Relaxed point defects in Ca2WO5 (P21/c)

Each is one defect in a periodic cell, named by the atoms that it adds and removes. Nearby atoms may have rearranged, and its site needn't be the most stable one. Unless it was free, the lattice is the bulk crystal's, which may come from another functional.

W in place of one O atom (Ca32O79W17, charge +8), loosely relaxed in r2SCAN:
128
Lattice="-3.8106 0 -10.4538 7.4344 -10.569 0.0015 -7.4344 -10.569 -0.0015" pbc="T T T"
W -3.734 -15.771 -10.448
O -1.908 -15.245 -10.381
O -5.641 -5.884 -10.427
W -3.741 -5.234 -10.38
O -1.925 -4.688 -10.426
W -0.342 -10.452 -10.314
O -2.075 -9.738 -10.285
O 1.779 -11.298 -10.192
O -8.654 -9.537 -10.207
O -5.655 -9.445 -10.036
O -6.986 -14.168 -9.802
O 0.419 -14.165 -9.759
O -2.67 -1.235 -9.676
O 0.585 -8.973 -9.624
O -4.013 -14.314 -9.253
Ca -1.892 -18.026 -9.194
Ca -1.84 -13.154 -9.053
O -4.044 -3.82 -9.137
O -3.538 -20.217 -9.005
Ca -1.64 -7.656 -8.977
O -3.763 -16.894 -8.897
O -3.617 -11.28 -8.937
O -3.599 -6.45 -8.881
Ca -1.6 -3.037 -8.911
O -0.219 -16.611 -8.694
O -0.368 -11.362 -8.667
O -7.559 -11.285 -8.704
O -0.179 -5.948 -8.66
Ca -5.568 -12.808 -8.529
Ca -5.707 -7.382 -8.52
Ca 1.639 -12.932 -8.397
W -9.224 -10.507 -8.424
Ca 1.708 -7.348 -8.397
O -8.839 -9.002 -7.496
Ca -3.746 -15.401 -7.161
Ca -3.687 -10.074 -7.061
Ca -3.81 -4.911 -7.102
O -1.705 -14.069 -6.953
O -2.27 -0.892 -6.992
O -5.678 -8.899 -6.865
O -1.746 -8.658 -6.929
O -5.963 -14.227 -6.758
Ca 3.191 -10.025 -6.831
O -1.683 -3.572 -6.777
O 1.487 -14.342 -6.666
O 1.363 -8.845 -6.684
Ca -0.229 -15.855 -6.543
Ca -0.317 -10.455 -6.544
Ca -0.119 -5.278 -6.475
O 2.158 -11.837 -6.401
O -5.378 -6.414 -6.37
O -2.303 -17.113 -6.261
O -5.203 -11.748 -6.344
Ca -7.113 -10.448 -6.285
O -5.193 -16.964 -6.24
O -2.407 -11.624 -6.012
O -2.388 -6.244 -5.918
O -0.07 -17.869 -5.176
O -3.75 -13.867 -5.216
W -5.513 -13.253 -5.214
W 1.887 -13.279 -5.178
W -1.782 -13.219 -5.24
O -0.014 -12.582 -5.225
O -7.546 -12.529 -5.232
O 3.703 -8.524 -5.2
W -5.603 -7.865 -5.228
O -3.695 -3.249 -5.22
O -3.75 -8.569 -5.103
W -1.951 -7.898 -5.149
W 1.724 -7.805 -5.106
O -0.049 -7.182 -5.092
W -1.783 -2.794 -5.084
W -1.939 -18.427 -5.047
O -1.416 -20.179 -4.805
O -1.318 -9.518 -4.48
O -1.448 -14.888 -4.429
O -6.127 -9.398 -4.255
O -1.38 -4.221 -4.163
O -6.019 -14.659 -4.057
O 1.536 -14.7 -4.005
Ca -3.557 -10.728 -4.003
O 1.576 -9.35 -4.02
Ca -3.704 -15.834 -3.907
Ca -3.61 -5.352 -3.84
O 2.084 -12.159 -3.666
O -5.419 -12.123 -3.689
Ca 3.652 -10.519 -3.658
O -5.285 -6.892 -3.673
O -2.22 -1.621 -3.677
O 2.128 -6.824 -3.569
O -2.056 -12.369 -3.529
O -2.072 -7.045 -3.45
O -2.126 -17.664 -3.424
Ca 0.033 -10.987 -3.36
Ca -7.541 -10.947 -3.397
Ca 0.038 -16.278 -3.244
Ca 0.033 -5.728 -3.147
Ca 1.88 -13.66 -1.921
Ca -5.689 -13.63 -1.931
O -3.322 -9.625 -1.934
Ca -5.469 -8.299 -1.923
Ca 1.853 -8.303 -1.854
O -3.694 -15.076 -1.798
O -3.579 -4.461 -1.753
Ca -2.102 -13.492 -1.605
O 3.897 -9.686 -1.613
O -0.165 -9.459 -1.577
O -0.257 -14.777 -1.538
Ca -1.821 -7.819 -1.384
O -0.359 -4.191 -1.417
Ca -2.172 -2.677 -1.421
O 0.015 -1.51 -1.448
O -0.158 -20.02 -1.343
Ca -2.122 -18.537 -1.223
O 0.424 -11.991 -1.164
O 0.365 -6.708 -1.09
O 0.522 -17.278 -1.044
O -4.195 -11.997 -0.993
O 3.205 -12.057 -0.754
O -4.099 -6.958 -0.696
O 3.223 -6.946 -0.631
W -3.383 -10.541 -0.388
O -1.833 -11.723 -0.238
W -0.197 -10.654 -0.166
W -0.184 -0.251 -0.167
O -1.843 -16.448 -0.144
W -3.622 -15.852 -0.055
W -3.612 -5.267 -0.01

W in place of one O atom (Ca32O79W17, charge -2), loosely relaxed in r2SCAN:
128
Lattice="-3.8106 0 -10.4538 7.4344 -10.569 0.0015 -7.4344 -10.569 -0.0015" pbc="T T T"
W -7.42 -15.942 -10.453
O -5.528 -11.396 -10.409
W -3.855 -10.639 -10.43
O -1.917 -4.599 -10.421
W -3.73 -0.359 -10.446
W -7.705 -10.536 -10.138
O -6.657 -9.016 -9.873
O 0.567 -8.955 -9.773
O 0.423 -14.23 -9.737
O -6.947 -14.32 -9.649
O -4.163 -14.371 -9.278
O -4.298 -3.941 -9.331
O -3.702 -19.653 -9.17
Ca -1.729 -13.13 -9.152
O -3.955 -9.146 -9.234
Ca -1.743 -7.949 -9.149
O -3.573 -16.846 -8.969
Ca -1.615 -2.636 -9.032
O -3.434 -11.663 -8.868
O -3.452 -6.377 -8.933
O -3.545 -1.337 -8.814
O -0.235 -16.614 -8.738
O -0.303 -11.35 -8.687
Ca -5.507 -7.547 -8.679
O -0.27 -6.163 -8.718
Ca 1.944 -7.59 -8.591
Ca -5.605 -12.767 -8.486
Ca 1.737 -12.777 -8.526
O -7.609 -11.514 -8.453
Ca -1.837 -18.137 -8.439
Ca -3.815 -15.392 -7.187
Ca 3.746 -10.249 -7.21
Ca -3.769 -10.149 -7.184
Ca -3.843 -4.855 -7.218
O -1.719 -13.979 -6.982
O -5.875 -8.977 -6.881
O -1.65 -8.746 -6.937
O -1.762 -3.503 -6.926
O 1.472 -14.245 -6.769
O 1.588 -9.007 -6.807
O -1.586 -19.493 -6.735
O -6.011 -14.273 -6.704
O -5.433 -6.439 -6.661
Ca -0.214 -15.755 -6.592
Ca -0.162 -10.509 -6.572
Ca -0.282 -5.281 -6.602
Ca -7.516 -10.573 -6.455
O 2.127 -11.75 -6.385
O 2.177 -6.48 -6.414
O -5.27 -11.762 -6.343
O -2.363 -17.011 -6.238
O -2.471 -11.555 -5.962
O -2.503 -6.316 -5.969
O -2.388 -1.024 -5.916
W -5.741 -7.818 -5.413
O -3.766 -13.865 -5.278
O -3.802 -8.62 -5.28
W 1.707 -7.917 -5.267
O -0.08 -7.274 -5.257
O -0.085 -17.758 -5.194
W -5.547 -13.24 -5.194
W 1.909 -13.233 -5.233
W -1.842 -13.13 -5.244
O -0.066 -12.505 -5.223
O 3.658 -8.619 -5.202
W -2.023 -7.975 -5.231
O -3.762 -3.357 -5.231
W -1.806 -2.639 -5.192
W -2.011 -18.545 -5.14
O -7.474 -12.538 -5.131
O -1.519 -14.836 -4.512
O -1.292 -4.305 -4.478
O -1.481 -9.55 -4.371
O -1.445 -20.049 -4.208
O -6.09 -9.245 -4.216
O 1.312 -14.592 -4.081
O 1.355 -9.391 -4.138
O -5.906 -14.675 -3.995
O -5.138 -6.674 -4.043
Ca -3.686 -15.83 -3.852
Ca 3.874 -10.663 -3.873
Ca -3.368 -5.278 -3.867
O -5.325 -12.127 -3.673
O 2.125 -12.133 -3.717
Ca -3.68 -10.572 -3.741
O 2.146 -6.92 -3.72
O -2.144 -17.539 -3.518
O -2.137 -12.379 -3.475
O -2.053 -7.109 -3.488
O -2.213 -1.949 -3.477
Ca -0.202 -16.118 -3.298
Ca 0.031 -5.784 -3.261
Ca -0.039 -11.025 -3.24
Ca -7.375 -10.908 -3.179
Ca -5.641 -7.913 -2.341
Ca 1.872 -13.628 -1.968
Ca -5.594 -13.612 -1.883
Ca 1.805 -8.448 -1.942
O 3.86 -9.764 -1.809
O -3.531 -4.431 -1.771
O -3.574 -15.052 -1.731
O -4.23 -9.595 -1.672
O -0.325 -4.315 -1.56
O -0.407 -14.659 -1.504
O -0.385 -9.527 -1.503
O -0.283 -20.05 -1.438
Ca -2.054 -18.647 -1.428
Ca -2.232 -8.122 -1.415
O 0.334 -17.144 -1.304
Ca -2.228 -13.214 -1.295
Ca -2.023 -2.714 -1.319
O 0.143 -1.689 -1.349
O 0.54 -11.965 -1.181
O 0.425 -6.77 -1.159
O -4.268 -6.833 -0.881
O 3.189 -12.22 -0.772
O 3.168 -6.942 -0.77
O -4.257 -12.243 -0.617
O -1.841 -16.579 -0.069
W -5.805 -9.386 -0.122
O -1.848 -6.034 -0.097
W 0.092 -15.743 -0.045
O 1.875 -15.158 -0.046
O 5.479 -11.32 -0.016
W 3.723 -10.589 -0.027
O 1.918 -9.899 -0.027
W -3.583 -5.327 -0.049
W 0.132 -5.288 -0.023

W in place of one O atom (Ca32O79W17, charge +3, atomic moments summing to 0.9 μB), loosely relaxed in r2SCAN:
128
Lattice="-3.8106 0 -10.4538 7.4344 -10.569 0.0015 -7.4344 -10.569 -0.0015" pbc="T T T"
W -3.699 -5.284 -10.451
O -1.91 -15.175 -10.425
O -5.688 -11.317 -10.399
W -0.127 -10.542 -10.407
O -1.944 -9.823 -10.384
O 1.771 -11.335 -10.306
O -7.003 -14.219 -9.752
O 0.637 -8.95 -9.751
O 0.454 -14.152 -9.744
O -7.613 -9.106 -9.502
O -4.462 -9.146 -9.425
O -4.151 -14.327 -9.325
O -3.728 -19.758 -9.229
O -4.095 -3.868 -9.25
Ca -1.747 -13.158 -9.089
Ca -1.653 -7.792 -9.072
W -9.344 -10.347 -8.974
Ca -1.739 -2.864 -9.046
O -3.667 -16.841 -8.946
O -3.426 -11.564 -8.917
O -3.51 -6.407 -8.929
Ca -1.773 -17.961 -8.78
O -3.312 -1.126 -8.829
O -0.345 -11.32 -8.704
O -0.191 -6.059 -8.698
O -0.11 -16.508 -8.642
O -7.825 -11.573 -8.608
Ca -5.658 -12.793 -8.516
Ca 1.832 -12.841 -8.491
Ca 1.854 -7.454 -8.491
Ca -5.666 -7.435 -8.478
O -1.794 -19.779 -7.335
Ca -3.772 -15.367 -7.2
Ca -3.821 -10.097 -7.188
Ca -3.778 -4.88 -7.146
O -1.733 -14.026 -6.974
Ca 3.39 -10.194 -6.997
O -1.737 -8.741 -6.981
O -1.74 -3.47 -6.885
O -5.966 -14.289 -6.784
O 1.564 -14.312 -6.767
O 1.457 -8.929 -6.764
O -5.9 -8.947 -6.75
O -2.181 -17.18 -6.471
Ca -0.183 -15.74 -6.498
Ca -7.463 -10.558 -6.518
Ca -0.262 -10.521 -6.545
Ca -0.258 -5.221 -6.534
O -5.307 -11.756 -6.419
O 1.962 -11.788 -6.41
O -5.227 -6.471 -6.364
O -5.098 -17.039 -6.291
O -2.507 -11.601 -5.97
O -2.386 -6.307 -5.982
O -2.639 -1.067 -5.852
O -3.8 -13.876 -5.274
W -5.58 -13.24 -5.26
O 3.717 -8.62 -5.255
W -1.984 -18.522 -5.213
O -0.062 -17.812 -5.188
W 1.875 -13.275 -5.22
W -1.867 -13.189 -5.226
O -0.094 -12.591 -5.208
O -7.509 -12.537 -5.244
O -3.759 -8.598 -5.196
W -1.986 -7.97 -5.229
W -5.696 -7.865 -5.193
W 1.708 -7.873 -5.196
O -0.049 -7.224 -5.217
O -3.783 -3.362 -5.158
W -1.869 -2.605 -5.171
O -1.252 -20.118 -4.695
O -1.553 -14.922 -4.513
O -1.325 -9.562 -4.499
O -1.456 -4.237 -4.351
O -6.022 -14.672 -4.088
O 1.289 -14.639 -4.09
O 1.552 -9.388 -4.083
O -5.94 -9.339 -4.031
Ca -3.748 -15.816 -3.894
Ca -3.594 -10.642 -3.921
Ca -3.51 -5.358 -3.874
Ca 3.836 -10.666 -3.804
O -5.341 -12.157 -3.719
O 2.123 -12.168 -3.703
O -5.3 -6.801 -3.688
O -2.201 -17.66 -3.622
O 2.115 -6.875 -3.647
O -2.126 -12.413 -3.479
O -2.062 -7.136 -3.479
O -2.017 -1.754 -3.422
Ca -0.09 -16.244 -3.285
Ca -7.395 -10.987 -3.35
Ca 0.022 -11.024 -3.303
Ca -0.054 -5.703 -3.262
Ca -5.646 -13.686 -1.981
Ca 1.836 -13.632 -1.956
Ca 1.823 -8.38 -1.934
Ca -5.555 -8.204 -1.921
O -3.566 -15.042 -1.777
O -3.584 -9.629 -1.766
O -3.545 -4.46 -1.751
O 3.899 -9.73 -1.732
O -0.273 -19.953 -1.563
O -0.324 -14.743 -1.562
O -0.249 -9.53 -1.58
O -0.307 -4.195 -1.49
Ca -2.161 -18.52 -1.372
Ca -2.045 -13.291 -1.373
Ca -1.868 -7.936 -1.378
Ca -2.067 -2.689 -1.357
O 0.388 -17.217 -1.194
O 0.319 -12.024 -1.158
O 0.335 -6.739 -1.188
O 0.4 -1.378 -1.221
O -4.311 -12.194 -0.836
O 3.219 -12.132 -0.791
O 3.187 -6.936 -0.729
O -4.223 -6.888 -0.632
W -3.664 -10.626 -0.209
W 7.315 -10.553 -0.171
O -1.841 -16.513 -0.112
W -3.599 -15.886 -0.042
W 0.104 -15.753 -0.042
W 0.002 -10.571 0.001
O -1.821 -5.95 -0.03
W -3.574 -5.259 -0.013
O 1.9 -4.678 -0.034

W in place of one O atom (Ca32O79W17, charge +5, atomic moments summing to 0.9 μB), loosely relaxed in r2SCAN:
128
Lattice="-3.8106 0 -10.4538 7.4344 -10.569 0.0015 -7.4344 -10.569 -0.0015" pbc="T T T"
O -5.674 -16.46 -10.438
W -3.905 -10.575 -10.443
O -1.892 -9.725 -10.445
W -0.167 -5.291 -10.422
O -1.948 -4.642 -10.379
O 1.869 -11.559 -10.283
W -3.757 -0.126 -10.31
W -0.324 -10.585 -10.072
O 0.79 -9.107 -10.087
O -6.903 -8.955 -9.793
O -7.008 -14.256 -9.672
O 0.322 -14.244 -9.673
O -4.188 -14.377 -9.383
O -4.3 -3.843 -9.397
O -4.059 -9.104 -9.275
O -3.993 -19.738 -9.248
Ca -1.646 -2.559 -9.244
Ca -1.704 -18.491 -9.137
Ca -1.901 -13.267 -9.085
Ca -1.91 -7.78 -9.068
O -3.441 -16.917 -9.017
O -3.453 -11.607 -8.908
O -3.539 -6.303 -8.913
O -7.659 -11.356 -8.765
O -3.38 -1.146 -8.779
O -0.228 -16.748 -8.748
O -0.23 -6.214 -8.734
Ca -5.631 -12.747 -8.559
Ca 1.894 -7.558 -8.609
Ca -5.601 -7.506 -8.584
O -0.239 -11.501 -8.469
Ca 1.793 -12.837 -8.406
Ca -3.926 -15.34 -7.307
Ca 3.759 -10.155 -7.159
Ca -3.727 -10.149 -7.178
Ca -3.839 -4.866 -7.203
O -1.742 -14.033 -7.01
O -1.712 -8.716 -6.951
O -1.632 -3.473 -7.04
O -1.561 -19.436 -6.853
O -5.778 -8.992 -6.854
O -5.976 -14.264 -6.8
O 1.587 -9.023 -6.829
Ca -0.18 -15.726 -6.727
O 1.561 -14.278 -6.708
Ca -0.119 -5.361 -6.685
Ca -7.393 -10.565 -6.63
O 2.156 -6.483 -6.505
O -5.251 -11.781 -6.425
Ca -0.227 -10.45 -6.383
O -5.359 -6.447 -6.449
O -2.485 -16.763 -6.289
O 2.349 -11.75 -6.217
O -2.413 -6.25 -5.975
O -2.389 -11.598 -5.948
O -2.276 -0.906 -5.627
W -2.003 -18.229 -5.484
O -0.115 -17.751 -5.399
W -1.882 -2.714 -5.425
O -3.757 -13.916 -5.286
W -1.942 -13.272 -5.261
W -5.628 -13.228 -5.262
O -0.036 -12.578 -5.257
O 3.779 -8.567 -5.324
W -5.702 -7.899 -5.32
W 1.719 -7.89 -5.309
O -0.052 -7.267 -5.264
O -3.675 -3.225 -5.261
W 1.741 -13.201 -5.178
O -7.474 -12.555 -5.191
O -3.802 -8.623 -5.173
W -2.017 -7.933 -5.211
O -1.345 -14.909 -4.568
O -1.375 -9.509 -4.426
O -6.45 -9.311 -4.294
Ca 3.487 -10.666 -4.17
O 1.434 -9.398 -4.19
O -1.432 -3.994 -4.219
O -5.944 -14.686 -4.103
O 1.664 -14.693 -4.031
Ca -3.64 -15.834 -3.882
Ca -3.431 -10.707 -3.892
Ca -3.592 -5.311 -3.883
O -5.282 -6.95 -3.76
O 2.185 -6.886 -3.788
O -2.035 -17.692 -3.703
O -5.229 -12.16 -3.74
O 2.023 -12.182 -3.604
O -2.027 -12.499 -3.489
O -2.051 -7.046 -3.515
Ca 0.091 -16.226 -3.376
Ca -7.239 -11.153 -3.272
Ca 0 -5.713 -3.303
Ca -0.017 -11.037 -3.209
O 5.429 -11.82 -2.824
O 3.982 -9.407 -2.307
Ca -5.512 -13.688 -1.975
Ca -5.697 -8.368 -1.996
Ca 1.817 -8.325 -2.01
Ca 1.907 -13.656 -1.903
O -3.537 -9.761 -1.823
O -3.526 -15.099 -1.747
O -3.542 -4.511 -1.749
O -0.595 -20.131 -1.642
O -0.225 -14.756 -1.602
O -0.132 -4.222 -1.579
Ca -2.027 -18.17 -1.495
W 5.128 -10.559 -1.455
O -0.283 -9.502 -1.525
Ca -2.069 -7.988 -1.418
O 0.245 -17.31 -1.296
Ca -2.052 -13.355 -1.335
O 0.363 -6.752 -1.183
Ca -1.965 -3 -1.194
O 0.6 -11.946 -1.061
O 0.563 -1.396 -1.121
O 3.429 -11.911 -0.937
O -4.158 -12.214 -0.803
O -4.353 -6.939 -0.764
O 3.21 -6.931 -0.77
W -0.047 -15.865 -0.07
O -1.826 -11.279 -0.068
W -3.75 -10.534 -0.081
O -5.532 -9.88 -0.058
O -1.889 -5.936 -0.104
W 3.63 -15.893 -0.01
O 1.844 -15.202 -0.024
W -0.068 -5.321 -0.038

W in place of one O atom (Ca32O79W17, charge +7, atomic moments summing to 0.9 μB), loosely relaxed in r2SCAN:
128
Lattice="-3.8106 0 -10.4538 7.4344 -10.569 0.0015 -7.4344 -10.569 -0.0015" pbc="T T T"
O -1.902 -15.248 -10.403
W -3.725 -5.234 -10.424
O -1.914 -4.673 -10.428
O 1.718 -11.301 -10.263
W -0.367 -10.464 -10.333
O -2.105 -9.745 -10.298
O -8.688 -9.556 -10.068
O -5.66 -9.463 -10.008
O -6.93 -14.208 -9.798
O 0.399 -14.176 -9.767
O 0.55 -8.98 -9.64
O -2.844 -1.195 -9.418
O -4.008 -14.314 -9.269
O -4.12 -3.849 -9.205
Ca -1.886 -18.028 -9.15
Ca -1.838 -13.172 -9.07
O -3.674 -20.129 -8.987
Ca -1.612 -7.681 -8.977
Ca -1.516 -2.93 -9
O -3.749 -16.881 -8.901
O -3.617 -11.292 -8.939
O -3.564 -6.459 -8.937
O -0.193 -16.621 -8.698
O -0.391 -11.367 -8.683
O -0.146 -5.987 -8.672
O -7.57 -11.329 -8.62
Ca -5.559 -12.808 -8.5
Ca -5.673 -7.374 -8.524
Ca 1.639 -12.924 -8.432
Ca 1.758 -7.413 -8.409
W -9.269 -10.464 -8.309
O -1.573 -19.526 -7.325
Ca -3.754 -15.394 -7.16
Ca -3.776 -4.887 -7.162
Ca -3.692 -10.082 -7.058
O -1.706 -14.057 -6.958
O -5.7 -8.898 -6.861
O -1.734 -8.686 -6.934
O -1.688 -3.578 -6.907
Ca 3.238 -10.082 -6.794
O 1.479 -14.344 -6.698
O -5.928 -14.237 -6.742
O 1.389 -8.876 -6.682
O -2.132 -0.959 -6.711
Ca -0.231 -15.844 -6.552
Ca -0.293 -10.481 -6.548
Ca -0.143 -5.248 -6.497
O 2.087 -11.832 -6.438
O -5.313 -6.413 -6.374
O -5.183 -16.987 -6.262
O -5.171 -11.744 -6.331
Ca -7.127 -10.472 -6.263
O -2.306 -17.064 -6.227
O -2.399 -11.612 -5.997
O -2.389 -6.259 -5.963
O -3.702 -3.216 -5.305
W -1.775 -2.645 -5.269
O -0.054 -17.855 -5.204
O -3.728 -13.877 -5.21
W 1.902 -13.286 -5.211
W -5.496 -13.245 -5.197
W -1.782 -13.218 -5.235
O -0.018 -12.585 -5.219
O -7.455 -12.529 -5.215
O 3.713 -8.528 -5.184
W -5.609 -7.854 -5.23
W -1.954 -7.899 -5.17
W -1.941 -18.435 -5.062
O -3.744 -8.572 -5.122
W 1.719 -7.809 -5.12
O -0.052 -7.181 -5.125
O -1.363 -20.147 -4.697
O -1.323 -9.507 -4.46
O -1.425 -14.883 -4.428
O -1.36 -4.129 -4.373
O -6.094 -9.389 -4.226
O -5.985 -14.658 -4.045
O 1.544 -14.703 -4.029
Ca -3.527 -10.701 -3.982
O 1.575 -9.353 -4.023
Ca -3.689 -15.844 -3.912
Ca -3.586 -5.3 -3.916
O 2.096 -12.164 -3.691
O -5.35 -12.129 -3.661
Ca 3.672 -10.529 -3.664
O -5.263 -6.881 -3.679
O -2.191 -1.618 -3.725
O 2.116 -6.82 -3.588
O -2.054 -12.369 -3.515
O -2.086 -7.021 -3.477
O -2.109 -17.655 -3.441
Ca 0.041 -10.998 -3.365
Ca 0.047 -16.282 -3.259
Ca -7.487 -10.97 -3.344
Ca -0.025 -5.672 -3.213
Ca 1.878 -13.667 -1.944
Ca -5.673 -13.648 -1.935
Ca -5.484 -8.307 -1.926
Ca 1.814 -8.293 -1.873
O -3.673 -15.086 -1.795
O -3.416 -9.69 -1.833
O -3.555 -4.475 -1.776
O -0.254 -14.784 -1.55
Ca -2.087 -13.497 -1.593
O 3.857 -9.686 -1.628
O -0.197 -9.472 -1.58
O -0.347 -4.172 -1.463
Ca -2.145 -2.665 -1.456
Ca -1.862 -7.852 -1.415
O -0.189 -20.001 -1.331
Ca -2.145 -18.55 -1.259
O 0.131 -1.464 -1.331
O 0.388 -12.001 -1.171
O 0.321 -6.695 -1.167
O 0.53 -17.275 -1.058
O -4.275 -12.058 -0.812
O 3.173 -12.069 -0.772
O -4.119 -6.976 -0.682
O 3.204 -6.952 -0.647
W -3.43 -10.594 -0.264
O -1.832 -16.486 -0.163
O -1.857 -11.741 -0.205
W -0.22 -10.66 -0.163
W -3.602 -15.877 -0.051
W 7.208 -10.749 -0.083
W 0.088 -15.778 -0.006
O -1.827 -5.9 -0.007
W -3.598 -5.279 -0.033
